Relaxed point defects in Ge3SbTe6 (P21/m)

Each is one defect in a periodic cell, named by the atoms that it adds and removes. Nearby atoms may have rearranged, and its site needn't be the most stable one. Unless it was free, the lattice is the bulk crystal's, which may come from another functional.

One Te vacancy (Ge18Sb6Te35), relaxed in r2SCAN+rVV10:
59
Lattice="0 -12.443 0 -6.6379 0 -10.6429 13.2309 -24.8861 -0.3831" pbc="T T T"
Ge 0.595 -24.501 -10.673
Te 3.892 -30.014 -10.536
Te 3.844 -21.87 -10.534
Te 3.724 -25.989 -10.436
Ge 1.597 -20.687 -9.791
Te -0.608 -22.128 -9.705
Ge 1.339 -16.792 -9.683
Te -1.133 -17.88 -9.592
Ge 5.382 -32.189 -9.505
Ge 5.369 -27.924 -9.525
Ge 5.362 -24.062 -9.51
Te -0.921 -13.646 -9.106
Te 7.699 -34.283 -8.752
Te 7.738 -30.069 -8.688
Te 7.709 -25.957 -8.747
Te 1.269 -14.818 -7.841
Te 1.502 -19.062 -7.725
Te 1.801 -23.273 -7.561
Sb -3.669 -11.528 -7.274
Sb -3.749 -7.296 -7.35
Sb -3.617 -3.109 -7.133
Te 4.478 -19.817 -6.951
Te 4.518 -28.108 -6.942
Te 4.491 -23.943 -6.901
Ge 6.365 -21.858 -6.3
Ge 6.347 -30.11 -6.233
Ge 6.34 -26.134 -6.126
Te -1.477 -9.317 -5.933
Te -1.603 -5.119 -5.922
Te -1.681 -13.46 -5.681
Te 8.406 -32.188 -5.111
Te 8.218 -28.011 -5.059
Te 8.347 -23.848 -5.11
Ge 0.609 -11.09 -5.072
Ge 0.264 -15.506 -4.999
Ge 0.445 -7.235 -4.795
Te 2.276 -13.297 -4.229
Te 2.326 -17.516 -4.135
Te 2.315 -9.155 -4.117
Sb 10.38 -34.222 -3.846
Sb 10.457 -30.05 -3.725
Sb 10.47 -25.847 -3.417
Te 5.021 -13.947 -3.444
Te 5.148 -18.211 -3.333
Te 5.808 -22.273 -3.246
Te -0.971 -7.248 -2.353
Te -0.882 -3.11 -2.318
Te -0.91 -11.351 -2.182
Ge 5.333 -11.922 -1.76
Ge 1.296 -13.374 -1.698
Ge 1.408 -9.314 -1.605
Ge 1.388 -5.139 -1.572
Te 8.013 -19.397 -1.455
Te 7.523 -27.723 -1.415
Ge 5.495 -20.414 -1.368
Ge 5.254 -16.573 -1.24
Te 2.893 -15.5 -0.588
Te 2.969 -11.426 -0.611
Te 2.861 -7.257 -0.494

One Ge vacancy (Ge17Sb6Te36), relaxed in r2SCAN+rVV10:
59
Lattice="0 -12.443 0 -6.6379 0 -10.6429 13.2309 -24.8861 -0.3831" pbc="T T T"
Te 3.894 -30.124 -10.422
Te 3.669 -25.894 -10.409
Te 3.635 -21.729 -10.349
Ge 1.218 -17.655 -9.732
Te -0.987 -9.787 -9.623
Te -1.2 -13.003 -9.515
Ge 5.29 -28.004 -9.443
Ge 5.216 -23.833 -9.425
Ge 5.356 -32.181 -9.343
Te -1.104 -15.785 -8.951
Te 7.697 -25.984 -8.767
Ge 1.469 -21.686 -8.798
Te 7.644 -34.214 -8.731
Te 7.75 -30.022 -8.747
Te 1.141 -19.429 -7.617
Te 1.374 -15.535 -7.627
Te 1.628 -23.938 -7.47
Sb -3.776 -11.44 -7.515
Sb -3.747 -7.257 -7.337
Sb -3.674 -3.083 -6.976
Te 4.55 -28.071 -6.871
Te 4.391 -23.84 -6.825
Te 4.598 -19.736 -6.774
Ge 6.383 -30.091 -6.18
Ge 6.36 -26.096 -6.166
Ge 6.467 -21.672 -6.111
Te -1.427 -9.311 -5.883
Te -1.52 -13.526 -5.769
Te -1.716 -5.145 -5.75
Te 8.539 -23.899 -5.214
Te 8.346 -32.194 -5.134
Ge 0.282 -15.594 -5.04
Te 8.129 -27.924 -4.901
Ge 0.436 -11.167 -4.744
Ge 0.349 -7.301 -4.724
Te 2.307 -17.561 -4.126
Te 2.221 -13.427 -4.044
Te 2.258 -9.192 -4.005
Sb 10.364 -34.267 -3.844
Sb 10.427 -25.898 -3.638
Sb 10.518 -30.009 -3.464
Te 4.978 -13.52 -3.48
Te 5.076 -18.06 -3.43
Te 5.475 -22.385 -3.149
Ge 5.118 -15.758 -2.171
Te -1.007 -11.363 -2.182
Te -1.002 -7.28 -2.208
Te -0.916 -3.099 -2.133
Te 7.802 -23.458 -1.924
Ge 1.383 -5.119 -1.575
Te 7.634 -27.942 -1.407
Te 7.575 -19.295 -1.447
Ge 1.309 -13.34 -1.445
Ge 1.36 -9.275 -1.424
Ge 5.428 -20.693 -1.107
Te 2.997 -15.523 -0.584
Te 2.848 -11.33 -0.56
Te 3.049 -7.227 -0.492
Ge 7.642 -25.553 -0.309

One Sb vacancy (Ge18Sb5Te36), relaxed in r2SCAN+rVV10:
59
Lattice="0 -12.443 0 -6.6379 0 -10.6429 13.2309 -24.8861 -0.3831" pbc="T T T"
Te 4.179 -25.906 -10.561
Te 4.179 -21.793 -10.561
Te 4.162 -30.071 -10.495
Ge 1.378 -25.887 -10.054
Ge 1.378 -21.811 -10.054
Ge 1.388 -17.628 -10.035
Te -1.374 -17.628 -9.712
Te -1.372 -13.482 -9.682
Te -1.372 -9.33 -9.682
Ge 5.478 -32.208 -9.278
Ge 5.478 -27.934 -9.278
Ge 5.386 -23.849 -9.28
Te 7.641 -34.227 -8.555
Te 7.533 -30.071 -8.631
Te 7.641 -25.914 -8.555
Te 1.421 -23.849 -7.886
Te 1.506 -19.712 -7.865
Te 1.506 -15.544 -7.865
Sb -3.887 -7.271 -7.3
Sb -3.887 -3.098 -7.3
Te 4.183 -27.925 -6.898
Te 4.096 -23.849 -6.942
Te 4.183 -19.773 -6.898
Ge 6.042 -30.071 -6.018
Ge 6.474 -25.789 -5.979
Ge 6.474 -21.909 -5.979
Te -1.511 -13.455 -5.966
Te -1.511 -9.357 -5.966
Te -1.45 -5.185 -5.943
Te 8.322 -23.849 -5.291
Te 8.067 -32.165 -5.123
Te 8.067 -27.976 -5.123
Ge 0.313 -15.484 -5.138
Ge 0.341 -11.406 -5.071
Ge 0.313 -7.328 -5.138
Te 2.441 -17.628 -4.058
Te 2.466 -13.474 -4.059
Te 2.466 -9.338 -4.059
Sb 10.371 -34.224 -3.837
Sb 10.46 -30.071 -3.79
Sb 10.371 -25.918 -3.837
Te 5.096 -17.628 -3.192
Te 5.162 -21.79 -3.129
Te 5.162 -13.465 -3.129
Te -1.073 -11.406 -2.443
Te -1.044 -7.272 -2.423
Te -1.044 -3.097 -2.423
Ge 1.182 -13.464 -1.712
Ge 1.182 -9.348 -1.712
Ge 1.161 -5.185 -1.699
Te 7.995 -23.849 -1.376
Te 7.978 -27.996 -1.348
Te 7.978 -19.702 -1.348
Ge 5.188 -11.406 -1.063
Ge 5.209 -19.763 -1.007
Ge 5.209 -15.492 -1.007
Te 2.419 -15.54 -0.456
Te 2.419 -7.273 -0.456
Te 2.414 -11.406 -0.433
